Relaxed structures from a DFT study of interstitial H in amorphous InGaZnO4

They can include metastable forms and reference structures, such as a clean host or a free molecule. Learned potentials proposed many of the starting structures, and made any amorphous part.

A periodic cell (24 Ga, 1 H, 24 In, 96 O and 24 Zn atoms, charge +1), relaxed in r2SCAN:
169
Lattice="12.9229 0 0 0 12.9229 0 0 0 12.9229" pbc="T T T"
Ga 11.2 1.952 0.043
O 5.793 0.714 0.103
O 9.707 2.998 0.082
O 8.534 8.332 0.068
Ga 6.964 4.99 0.204
Ga 12.715 10.769 0.291
In 3.784 0.465 0.688
O 1.577 3.999 0.653
O 8.716 5.536 0.743
O 11.272 9.784 0.758
O 10.835 0.188 0.853
Ga 9.695 7.075 0.914
O 6.42 10.468 0.961
In 6.764 8.43 1.107
Ga 3.362 4.135 1.195
O 3.407 11.079 1.33
O 4.774 7.988 1.401
O 8.042 12.88 1.423
Ga 0.122 0.701 1.657
O 12.067 2.344 1.687
O 6.881 3.757 1.677
O 0.333 11.774 1.662
Ga 1.77 6.935 1.849
O 2.025 0.887 1.92
Zn 6.59 1.145 1.85
In 12.81 4.36 1.936
In 9.165 3.86 1.95
Ga 5.151 11.087 2.087
O 3.177 5.802 2.2
Ga 9.632 12.889 2.258
O 4.979 12.859 2.488
O 10.144 7.635 2.603
Zn 10.844 9.546 2.632
Zn 2.098 11.808 2.563
O 2.253 8.527 2.674
O 3.651 3.25 2.804
O 0.326 6.306 2.807
O 10.937 4.496 2.927
O 7.246 7.343 2.923
Ga 4.061 8.441 3.003
H 8.215 7.394 3.071
O 10.266 11.448 3.23
O 9.563 1.519 3.34
O 4.943 9.981 3.511
O 12.707 0.722 3.589
Ga 6.722 3.679 3.582
O 6.519 1.83 3.708
In 2.078 2.152 3.736
Zn 3.79 4.965 3.832
Zn 11.066 6.319 3.784
In 11.439 2.401 3.854
O 0.486 3.462 3.863
O 8.436 4.33 3.893
O 12.245 9.721 4.053
Zn 1.29 9.35 4.16
Zn 5.057 0.621 4.347
O 5.667 4.964 4.292
O 1.634 11.255 4.29
Ga 6.292 6.671 4.425
O 4.628 7.489 4.463
In 12.407 11.861 4.532
Zn 0.967 6.301 4.738
O 7.995 9.778 4.734
O 3.235 0.951 4.837
Zn 8.165 1.304 4.768
Zn 9.208 11.262 4.847
Zn 6.042 10.226 5.069
O 2.738 5.517 5.377
O 12.197 5.697 5.443
O 10.28 7.608 5.421
Zn 9.26 3.981 5.617
O 1.541 8.009 5.562
O 5.099 12.039 5.608
Ga 8.605 8.368 5.733
Zn 11.59 8.989 5.675
O 11.048 2.956 5.853
Zn 12.882 3.905 5.915
O 7.209 7.15 5.906
Zn 3.388 7.377 5.933
O 8.147 12.59 5.867
O 7.813 2.75 5.995
O 10.851 11.689 6.028
In 2.745 12.204 5.954
O 1.76 3.011 6.317
O 0.634 12.777 6.38
Ga 2.9 4.37 6.817
Zn 10.965 6.242 6.831
O 2.536 10.399 6.909
O 5.923 9.856 6.98
Zn 6.474 12.036 6.955
O 4.576 3.778 7.317
Zn 1.263 9.036 7.254
O 12.314 9.585 7.324
O 9.684 4.843 7.396
O 8.666 8.781 7.526
In 9.402 12.435 7.608
In 1.014 1.588 7.718
Ga 7.661 2.229 7.7
O 4.146 7.746 7.7
Zn 4.15 9.899 7.7
In 12.366 11.696 7.734
O 2.943 0.597 7.855
O 6.276 1.017 7.94
In 6.575 8.083 7.861
O 12.8 3.557 8.049
In 10.866 2.824 8.141
O 9.273 1.49 8.214
In 4.441 1.968 8.341
O 2.31 5.393 8.26
O 11.322 7.187 8.428
O 12.048 0.902 8.502
In 10.419 9.114 8.621
Zn 5.774 4.645 8.664
O 7.602 11.798 8.66
Ga 8.553 5.167 8.836
O 6.919 6.219 8.784
O 10.559 11.237 8.836
O 7.497 3.614 8.903
Ga 2.981 7.001 8.925
O 1.457 8.072 9.002
Zn 0.816 4.63 9.265
O 4.052 10.816 9.405
O 0.84 11.719 9.455
Ga 12.706 7.503 9.58
In 2.881 12.536 9.822
Ga 6.486 12.912 9.75
O 6.311 8.753 9.94
O 4.714 3.536 10.011
O 10.309 3.701 10.044
O 4.754 0.763 10.089
O 1.527 1.464 10.069
Zn 8.093 10.612 10.163
O 9.063 8.941 10.281
O 9.006 5.962 10.434
O 11.916 8.986 10.364
In 12.593 0.415 10.497
O 12.835 5.924 10.51
O 3.794 6.498 10.496
Zn 0.411 10.242 10.548
Ga 5.182 10.052 10.612
O 7.41 1.183 10.787
In 7.64 7.431 10.933
In 8.801 2.649 11.041
O 1.89 4.301 10.958
Ga 3.722 4.705 10.97
O 6.396 11.413 11.014
O 10.578 1.088 11.264
In 10.803 5.354 11.345
In 5.625 2.219 11.58
O 11.969 11.595 11.669
O 7.066 3.755 11.788
In 10.318 9.184 11.939
O 4.074 9.282 11.886
O 9.02 11.169 11.91
O 2.912 12.279 11.933
In 1.722 2.419 11.972
Ga 10.307 12.373 12.12
Ga 0.876 5.426 12.185
O 1.179 9.922 12.325
O 10.873 7.151 12.44
O 0.073 1.291 12.501
O 6.365 6.717 12.504
In 4.078 7.181 12.535
Ga 2.885 10.528 12.562
O 3.655 2.412 12.719
O 4.301 4.991 12.718
O 12.201 4.655 12.761
Zn 7.22 11.951 12.81
O 1.835 6.853 12.903

A periodic cell (24 Ga, 1 H, 24 In, 96 O and 24 Zn atoms, charge +1), relaxed in HSE06:
169
Lattice="12.9229 0 0 0 12.9229 0 0 0 12.9229" pbc="T T T"
O 5.775 0.732 0.1
Ga 11.199 1.939 0.055
O 9.698 2.965 0.12
O 8.527 8.333 0.07
Ga 6.986 4.997 0.199
Ga 12.733 10.755 0.271
In 3.78 0.468 0.676
O 1.563 4.007 0.654
O 8.742 5.539 0.724
O 11.293 9.772 0.735
O 10.853 0.175 0.864
Ga 9.701 7.085 0.906
O 6.42 10.456 0.977
In 6.761 8.425 1.103
Ga 3.344 4.158 1.195
O 3.407 11.072 1.323
O 4.778 7.979 1.386
O 8.055 12.89 1.395
O 0.356 11.768 1.625
Ga 0.111 0.682 1.658
O 12.075 2.333 1.687
O 6.904 3.793 1.678
Zn 6.589 1.12 1.846
O 2.021 0.882 1.917
In 9.174 3.886 1.947
In 12.809 4.343 1.938
Ga 1.764 6.93 1.852
Ga 5.139 11.074 2.085
O 3.174 5.809 2.207
Ga 9.632 12.876 2.254
O 4.97 12.847 2.475
O 10.163 7.632 2.588
Zn 10.849 9.562 2.618
Zn 2.095 11.806 2.554
O 2.256 8.515 2.676
O 3.638 3.264 2.794
O 0.332 6.284 2.811
O 10.948 4.482 2.92
O 7.254 7.352 2.918
Ga 4.064 8.424 2.99
H 8.217 7.414 3.064
O 10.207 11.41 3.201
O 9.576 1.477 3.359
O 4.945 9.961 3.502
O 12.664 0.682 3.572
Ga 6.738 3.675 3.572
O 6.514 1.83 3.695
In 2.092 2.148 3.702
In 11.437 2.377 3.848
Zn 3.807 4.972 3.834
Zn 11.098 6.315 3.764
O 0.486 3.418 3.856
O 8.457 4.291 3.89
O 12.251 9.75 4.059
Zn 1.294 9.356 4.156
Zn 5.04 0.617 4.335
O 5.689 4.965 4.277
O 1.643 11.266 4.292
Ga 6.299 6.673 4.419
O 4.626 7.469 4.447
In 12.439 11.865 4.58
O 3.217 0.958 4.837
Zn 8.161 1.307 4.765
Zn 0.972 6.3 4.756
O 7.988 9.778 4.761
Zn 9.203 11.265 4.841
Zn 6.031 10.223 5.076
O 2.743 5.502 5.385
O 12.199 5.69 5.446
O 10.284 7.629 5.428
Zn 9.271 3.949 5.629
O 1.548 8.015 5.56
O 5.097 12.041 5.607
Ga 8.604 8.368 5.742
Zn 11.585 9.018 5.677
O 11.053 2.936 5.843
Zn 12.863 3.883 5.916
O 7.203 7.16 5.899
Zn 3.392 7.368 5.928
O 8.151 12.59 5.872
O 7.807 2.743 5.998
O 10.857 11.697 6.025
In 2.742 12.215 5.96
O 1.732 3.015 6.36
O 0.632 12.772 6.401
Ga 2.882 4.364 6.831
Zn 10.955 6.249 6.826
O 2.551 10.414 6.901
O 5.92 9.851 6.991
Zn 6.476 12.055 6.951
Zn 1.269 9.055 7.248
O 4.548 3.763 7.336
O 12.322 9.612 7.323
O 9.69 4.838 7.409
O 8.669 8.76 7.537
In 9.4 12.443 7.596
In 1.008 1.583 7.74
Ga 7.661 2.231 7.702
O 4.124 7.749 7.703
Zn 4.147 9.899 7.717
In 12.358 11.704 7.753
O 2.938 0.608 7.871
O 6.273 1.027 7.944
In 6.585 8.092 7.865
O 12.776 3.542 8.079
O 9.282 1.495 8.185
In 10.858 2.827 8.175
O 2.301 5.396 8.268
In 4.443 1.962 8.351
O 11.333 7.215 8.409
O 12.056 0.895 8.525
In 10.414 9.116 8.623
Zn 5.764 4.639 8.66
O 7.609 11.821 8.665
Ga 8.528 5.179 8.82
O 6.906 6.221 8.752
O 10.539 11.231 8.81
O 7.487 3.625 8.88
Ga 2.967 7.005 8.927
O 1.447 8.077 9
Zn 0.803 4.637 9.267
O 4.053 10.818 9.424
O 0.845 11.728 9.456
Ga 12.699 7.514 9.575
In 2.887 12.54 9.828
Ga 6.494 12.921 9.758
O 6.315 8.739 9.946
O 4.704 3.54 10.026
O 4.76 0.763 10.086
O 1.532 1.46 10.084
O 10.298 3.688 10.085
Zn 8.122 10.64 10.163
O 9.068 8.952 10.286
O 9.002 5.976 10.41
O 11.911 8.995 10.358
In 12.608 0.42 10.51
O 12.821 5.936 10.506
O 3.768 6.499 10.501
Zn 0.42 10.239 10.536
Ga 5.198 10.051 10.611
O 7.405 1.212 10.777
In 7.654 7.443 10.938
O 1.871 4.305 10.967
Ga 3.702 4.707 10.973
O 6.412 11.412 11.011
In 8.801 2.65 11.09
O 10.583 1.082 11.284
In 10.799 5.367 11.332
In 5.62 2.224 11.577
O 11.988 11.604 11.665
O 7.066 3.748 11.8
In 10.319 9.183 11.934
O 4.093 9.282 11.887
O 9.047 11.168 11.914
O 2.932 12.274 11.931
In 1.716 2.428 11.973
Ga 10.332 12.368 12.131
Ga 0.861 5.435 12.189
O 1.199 9.924 12.305
O 10.852 7.159 12.415
O 0.073 1.308 12.494
O 6.378 6.712 12.497
In 4.075 7.181 12.526
Ga 2.901 10.527 12.553
O 3.638 2.409 12.712
O 4.274 5.003 12.715
O 12.186 4.687 12.77
Zn 7.232 11.925 12.817
O 1.829 6.849 12.912

A periodic cell (24 Ga, 24 In, 96 O and 24 Zn atoms), relaxed in r2SCAN:
168
Lattice="12.9229 0 0 0 12.9229 0 0 0 12.9229" pbc="T T T"
O 5.804 0.711 0.114
Ga 11.205 1.949 0.058
O 9.689 2.954 0.121
O 8.512 8.347 0.074
Ga 6.987 5.024 0.218
Ga 12.73 10.794 0.274
O 8.802 5.521 0.636
In 3.794 0.454 0.685
O 1.576 4.005 0.66
O 11.257 9.862 0.736
O 10.857 0.179 0.865
Ga 9.668 7.112 0.969
O 6.443 10.447 0.995
Ga 3.36 4.167 1.2
O 4.696 8.144 1.319
In 6.782 8.397 1.26
O 3.412 11.091 1.306
O 8.068 12.858 1.428
Ga 0.138 0.705 1.671
O 12.075 2.342 1.697
O 6.898 3.812 1.687
O 0.36 11.781 1.653
Ga 1.776 6.945 1.84
O 2.042 0.895 1.928
Zn 6.602 1.093 1.868
In 9.165 3.902 1.948
In 12.811 4.361 1.947
Ga 5.145 11.052 2.089
O 3.216 5.843 2.185
Ga 9.655 12.868 2.272
O 10.377 7.661 2.545
O 4.98 12.831 2.497
Zn 10.902 9.561 2.624
Zn 2.116 11.807 2.563
O 2.23 8.537 2.676
O 3.651 3.285 2.807
O 0.367 6.279 2.818
O 7.226 7.189 2.817
O 10.943 4.492 2.941
Ga 4.048 8.414 2.984
O 10.298 11.437 3.247
O 9.584 1.464 3.381
O 4.907 9.967 3.528
O 12.716 0.722 3.595
Ga 6.715 3.685 3.583
O 6.52 1.825 3.698
In 2.095 2.173 3.737
Zn 3.834 5.02 3.834
Zn 11.074 6.327 3.783
In 11.435 2.397 3.863
O 0.483 3.454 3.874
O 8.459 4.236 3.905
O 12.274 9.742 4.085
Zn 1.314 9.362 4.182
Zn 5.061 0.616 4.349
Ga 6.33 6.685 4.287
O 1.658 11.271 4.294
O 5.685 4.944 4.354
O 4.589 7.427 4.418
In 12.418 11.869 4.551
Zn 0.973 6.298 4.743
O 7.992 9.809 4.715
O 3.245 0.972 4.848
Zn 8.162 1.307 4.776
Zn 9.22 11.269 4.858
Zn 6.044 10.216 5.058
O 2.729 5.507 5.378
O 10.279 7.583 5.394
O 12.203 5.695 5.457
Zn 9.258 3.954 5.639
O 1.542 8.008 5.575
Ga 8.585 8.337 5.635
O 5.087 12.039 5.615
Zn 11.594 8.949 5.666
O 7.157 7.184 5.847
O 11.051 2.947 5.869
Zn 12.874 3.902 5.922
Zn 3.403 7.369 5.92
O 8.135 12.589 5.878
O 7.806 2.73 6.025
O 10.849 11.741 6.04
In 2.756 12.214 5.96
O 1.744 3.01 6.33
O 0.638 12.779 6.388
Ga 2.887 4.369 6.818
Zn 10.945 6.234 6.826
O 2.525 10.409 6.919
O 5.932 9.865 6.977
Zn 6.468 12.019 6.963
O 4.556 3.766 7.317
Zn 1.253 9.039 7.257
O 12.302 9.593 7.308
O 9.679 4.83 7.417
O 8.688 8.758 7.453
In 9.398 12.451 7.609
In 1.006 1.59 7.729
Ga 7.652 2.223 7.731
O 4.124 7.76 7.693
Zn 4.15 9.89 7.678
In 12.357 11.7 7.737
In 6.61 8.08 7.823
O 2.939 0.604 7.859
O 6.263 1.011 7.957
O 12.789 3.559 8.068
O 9.271 1.497 8.245
In 10.852 2.845 8.172
O 2.299 5.392 8.266
In 4.435 1.971 8.362
O 11.32 7.195 8.41
O 12.043 0.905 8.511
Zn 5.757 4.646 8.637
In 10.401 9.114 8.597
O 6.898 6.202 8.712
O 7.602 11.809 8.67
Ga 8.521 5.182 8.839
O 10.546 11.236 8.833
O 7.484 3.615 8.92
Ga 2.967 7.009 8.917
O 1.438 8.074 9.007
Zn 0.795 4.645 9.276
O 4.113 10.866 9.358
O 0.845 11.721 9.446
Ga 12.684 7.501 9.586
In 2.884 12.534 9.817
Ga 6.472 12.911 9.765
O 6.316 8.736 9.92
O 4.707 3.544 10.013
O 4.746 0.771 10.112
O 1.53 1.473 10.069
O 10.297 3.717 10.087
Zn 8.117 10.642 10.166
O 9.065 8.962 10.271
O 8.977 6.003 10.422
O 11.904 8.994 10.354
In 12.6 0.43 10.501
O 12.805 5.928 10.521
O 3.781 6.506 10.486
Zn 0.405 10.242 10.535
Ga 5.198 10.051 10.577
O 7.399 1.196 10.786
O 1.872 4.308 10.961
Ga 3.705 4.716 10.96
In 7.647 7.483 11.002
O 6.403 11.408 11.025
In 8.794 2.65 11.07
O 10.581 1.092 11.278
In 10.742 5.377 11.405
In 5.626 2.233 11.598
O 11.985 11.617 11.65
O 7.067 3.763 11.813
O 4.037 9.288 11.798
In 10.313 9.182 11.945
O 9.027 11.181 11.911
O 2.901 12.281 11.923
In 1.73 2.426 11.979
Ga 10.322 12.373 12.133
Ga 0.851 5.433 12.188
O 1.178 9.926 12.312
O 0.081 1.301 12.505
O 6.353 6.718 12.522
In 4.093 7.196 12.517
O 10.855 7.179 12.459
Ga 2.891 10.524 12.542
O 3.661 2.404 12.72
O 4.276 4.999 12.703
O 12.183 4.657 12.778
Zn 7.234 11.907 12.832
O 1.818 6.854 12.898

A periodic cell (24 Ga, 24 In, 96 O and 24 Zn atoms), relaxed in HSE06:
168
Lattice="12.9229 0 0 0 12.9229 0 0 0 12.9229" pbc="T T T"
O 5.785 0.733 0.112
Ga 11.203 1.94 0.068
O 8.507 8.347 0.074
O 9.685 2.934 0.152
Ga 7.004 5.028 0.214
Ga 12.748 10.782 0.254
O 8.814 5.527 0.634
In 3.79 0.458 0.673
O 1.562 4.012 0.661
O 11.28 9.848 0.712
O 10.87 0.171 0.873
Ga 9.675 7.12 0.957
O 6.442 10.437 1.012
Ga 3.34 4.191 1.203
O 4.705 8.121 1.312
In 6.782 8.393 1.261
O 3.413 11.087 1.3
O 8.078 12.868 1.405
O 0.379 11.779 1.617
Ga 0.127 0.691 1.673
O 12.082 2.333 1.697
O 6.92 3.838 1.688
Ga 1.769 6.941 1.843
O 2.036 0.892 1.924
Zn 6.601 1.076 1.861
In 9.174 3.925 1.947
In 12.809 4.347 1.949
Ga 5.134 11.043 2.089
O 3.209 5.848 2.194
Ga 9.654 12.858 2.268
O 10.395 7.658 2.526
O 4.973 12.823 2.484
Zn 10.903 9.57 2.609
Zn 2.111 11.808 2.555
O 2.234 8.527 2.677
O 3.636 3.298 2.797
O 0.373 6.258 2.822
O 7.225 7.216 2.826
O 10.951 4.48 2.936
Ga 4.051 8.397 2.974
O 10.248 11.404 3.22
O 9.596 1.428 3.398
O 4.91 9.949 3.519
O 12.673 0.684 3.578
Ga 6.731 3.681 3.574
O 6.515 1.825 3.688
In 2.108 2.169 3.704
Zn 3.845 5.025 3.839
Zn 11.097 6.325 3.768
In 11.432 2.376 3.857
O 0.483 3.411 3.865
O 8.477 4.203 3.901
O 12.277 9.768 4.086
Zn 1.314 9.368 4.173
Zn 5.044 0.612 4.337
O 5.703 4.945 4.334
Ga 6.333 6.689 4.288
O 1.663 11.281 4.295
O 4.587 7.413 4.409
In 12.442 11.872 4.591
O 7.989 9.811 4.743
O 3.226 0.975 4.845
Zn 8.158 1.311 4.772
Zn 0.976 6.297 4.758
Zn 9.215 11.275 4.851
Zn 6.036 10.21 5.064
O 2.731 5.493 5.388
O 10.286 7.6 5.394
O 12.207 5.688 5.462
Zn 9.266 3.928 5.649
O 1.543 8.015 5.57
Ga 8.588 8.337 5.64
O 5.086 12.041 5.614
Zn 11.595 8.972 5.665
O 7.157 7.194 5.843
O 11.054 2.93 5.858
Zn 12.856 3.881 5.922
Zn 3.402 7.362 5.916
O 8.142 12.591 5.883
O 7.802 2.725 6.028
O 10.856 11.749 6.037
In 2.752 12.223 5.963
O 1.717 3.013 6.372
O 0.637 12.775 6.407
Ga 2.869 4.364 6.833
Zn 10.939 6.24 6.823
O 2.54 10.423 6.912
O 5.928 9.857 6.987
Zn 6.471 12.035 6.959
O 4.528 3.751 7.335
Zn 1.261 9.056 7.251
O 12.31 9.617 7.306
O 9.684 4.827 7.43
O 8.696 8.741 7.46
In 9.398 12.459 7.598
In 1.001 1.584 7.749
Ga 7.652 2.225 7.733
O 4.096 7.763 7.696
Zn 4.148 9.888 7.698
In 6.629 8.09 7.826
In 12.35 11.707 7.753
O 2.936 0.614 7.874
O 6.262 1.02 7.961
O 12.764 3.543 8.098
O 9.281 1.502 8.218
In 10.843 2.848 8.202
O 2.289 5.396 8.274
In 4.438 1.964 8.369
O 11.33 7.221 8.394
O 12.05 0.899 8.532
Zn 5.748 4.641 8.63
In 10.399 9.117 8.597
O 6.886 6.204 8.675
O 7.61 11.831 8.674
Ga 8.499 5.192 8.825
O 10.53 11.232 8.806
O 7.473 3.626 8.9
Ga 2.953 7.012 8.921
O 1.428 8.079 9.006
Zn 0.784 4.649 9.278
O 4.11 10.861 9.381
O 0.85 11.729 9.447
Ga 12.679 7.512 9.582
In 2.89 12.536 9.821
Ga 6.482 12.92 9.774
O 6.329 8.726 9.927
O 4.696 3.547 10.025
O 4.754 0.771 10.106
O 1.532 1.468 10.082
O 10.283 3.706 10.121
Zn 8.143 10.665 10.164
O 9.072 8.972 10.274
O 11.902 9.004 10.35
O 8.969 6.011 10.405
In 12.613 0.434 10.512
O 12.793 5.939 10.517
O 3.759 6.505 10.491
Zn 0.418 10.239 10.523
Ga 5.216 10.048 10.578
O 7.395 1.223 10.777
O 1.855 4.311 10.971
Ga 3.687 4.716 10.964
In 7.664 7.495 11.013
O 6.42 11.407 11.022
In 8.792 2.652 11.118
O 10.584 1.09 11.296
In 10.742 5.387 11.387
In 5.618 2.237 11.593
O 12.003 11.628 11.647
O 7.065 3.754 11.825
O 4.062 9.289 11.806
In 10.317 9.182 11.938
O 9.054 11.181 11.913
O 2.924 12.276 11.919
In 1.723 2.435 11.979
Ga 10.345 12.37 12.142
Ga 0.838 5.442 12.192
O 1.199 9.93 12.293
O 10.831 7.183 12.43
O 0.078 1.32 12.497
O 6.364 6.709 12.513
In 4.098 7.194 12.509
Ga 2.908 10.523 12.535
O 3.642 2.399 12.708
O 4.252 5.008 12.703
O 12.17 4.688 12.785
Zn 7.253 11.876 12.842
O 1.812 6.85 12.906

A periodic cell (24 Ga, 1 H, 24 In, 96 O and 24 Zn atoms, charge +1), relaxed in r2SCAN:
169
Lattice="12.9229 0 0 0 12.9229 0 0 0 12.9229" pbc="T T T"
Ga 11.216 1.937 0
O 5.783 0.731 0.096
Ga 7.038 4.991 0.194
H 11.6 7.26 0.196
Ga 12.7 10.808 0.242
O 8.583 8.46 0.508
O 1.585 3.987 0.622
In 3.768 0.482 0.668
O 10.766 0.22 0.783
O 8.843 5.54 0.753
O 11.303 9.8 0.765
O 6.303 10.543 0.846
In 6.621 8.516 1.045
Ga 3.369 4.148 1.158
O 4.649 8.054 1.313
O 3.371 11.102 1.305
O 8.011 12.88 1.425
O 0.325 11.82 1.61
Ga 0.14 0.732 1.69
O 12.067 2.334 1.656
O 6.98 3.746 1.666
Ga 9.011 7.136 1.735
Zn 6.572 1.158 1.845
O 2.029 0.919 1.925
Ga 1.78 6.941 1.869
In 9.217 3.781 1.993
In 12.868 4.341 1.962
Ga 5.113 11.133 2.058
O 3.192 5.807 2.171
Ga 9.619 12.9 2.227
Zn 2.07 11.809 2.539
O 4.942 12.896 2.481
Zn 10.931 9.571 2.647
O 7.316 7.24 2.664
O 10.441 7.629 2.705
O 2.236 8.533 2.709
O 3.703 3.271 2.766
O 0.375 6.276 2.857
O 10.982 4.446 2.961
Ga 4.052 8.45 2.98
O 9.551 1.599 3.246
O 10.29 11.497 3.22
O 4.997 9.97 3.442
O 12.684 0.721 3.592
Ga 6.762 3.687 3.582
O 6.534 1.841 3.7
In 2.156 2.189 3.735
Zn 3.865 5.004 3.794
Zn 11.229 6.282 3.835
In 11.458 2.406 3.863
O 0.525 3.437 3.863
O 8.47 4.358 3.9
O 12.279 9.766 4.109
O 5.731 5.002 4.235
Ga 6.43 6.709 4.218
Zn 1.321 9.372 4.227
Zn 5.08 0.627 4.349
O 1.661 11.285 4.279
O 4.707 7.479 4.381
In 12.43 11.884 4.575
Zn 8.186 1.309 4.74
O 8.032 9.776 4.729
Zn 1.036 6.305 4.787
Zn 9.224 11.266 4.822
O 3.272 0.984 4.866
Zn 6.076 10.203 5.016
O 2.81 5.512 5.355
O 12.262 5.69 5.492
O 10.324 7.621 5.505
Zn 9.27 4.02 5.634
O 1.618 8.006 5.586
O 5.112 12.022 5.569
Ga 8.641 8.361 5.731
Zn 11.571 9.044 5.721
O 7.227 7.159 5.8
O 8.156 12.601 5.838
O 11.07 2.939 5.853
Zn 12.915 3.891 5.935
Zn 3.488 7.372 5.879
In 2.759 12.214 5.949
O 7.848 2.747 5.979
O 10.847 11.675 6.042
O 1.794 3.024 6.323
O 0.632 12.772 6.386
Ga 2.941 4.384 6.812
Zn 10.992 6.255 6.864
O 5.912 9.823 6.911
O 2.526 10.396 6.875
Zn 6.474 12.006 6.919
O 4.621 3.797 7.315
Zn 1.263 9.023 7.278
O 9.739 4.818 7.402
O 12.326 9.59 7.367
O 8.639 8.775 7.544
Zn 4.149 9.889 7.642
In 9.383 12.395 7.602
In 1.029 1.589 7.713
Ga 7.672 2.208 7.674
O 4.15 7.729 7.68
O 2.959 0.603 7.828
In 6.558 8.03 7.76
In 12.353 11.68 7.75
O 6.276 1.008 7.918
In 10.877 2.789 8.104
O 12.814 3.522 8.06
O 9.268 1.453 8.224
O 2.308 5.393 8.239
In 4.451 1.983 8.322
O 12.047 0.886 8.493
O 11.293 7.191 8.469
Zn 5.862 4.647 8.644
O 7.572 11.761 8.628
In 10.363 9.081 8.715
O 7.015 6.214 8.811
O 7.525 3.578 8.902
Ga 2.945 7.012 8.899
O 10.524 11.211 8.854
Ga 8.792 4.996 9.007
O 1.418 8.072 9.026
Zn 0.784 4.67 9.25
O 4.052 10.854 9.326
O 0.835 11.706 9.454
Ga 12.648 7.488 9.663
Ga 6.448 12.882 9.709
O 6.223 8.755 9.829
In 2.875 12.54 9.792
O 10.158 3.757 9.945
O 1.549 1.458 10.028
O 4.764 3.552 9.999
O 4.745 0.779 10.069
Zn 8.026 10.554 10.142
O 8.947 8.862 10.391
O 11.834 8.977 10.424
In 12.612 0.417 10.473
O 12.901 5.918 10.523
O 3.797 6.508 10.459
Ga 5.13 10.052 10.549
Zn 0.34 10.218 10.517
O 8.991 5.934 10.6
In 7.456 7.302 10.713
O 7.387 1.1 10.804
In 8.797 2.535 10.935
O 1.912 4.291 10.935
Ga 3.733 4.711 10.928
O 6.355 11.394 10.968
O 10.533 1.102 11.222
In 5.631 2.225 11.562
O 11.953 11.643 11.638
O 7.13 3.721 11.799
O 4.016 9.29 11.814
In 1.746 2.424 11.927
In 10.42 5.207 11.916
O 8.972 11.166 11.895
O 2.906 12.303 11.908
Ga 0.864 5.441 12.141
In 10.108 9.144 12.12
Ga 10.273 12.365 12.055
O 1.158 9.947 12.292
O 0.059 1.342 12.423
O 6.426 6.723 12.486
In 3.986 7.189 12.488
O 10.884 7.196 12.478
Ga 2.864 10.548 12.53
O 3.67 2.425 12.696
O 4.299 5.016 12.681
Zn 7.177 12.009 12.761
O 9.839 3.174 12.878
O 12.209 4.801 12.884
O 1.796 6.87 12.919
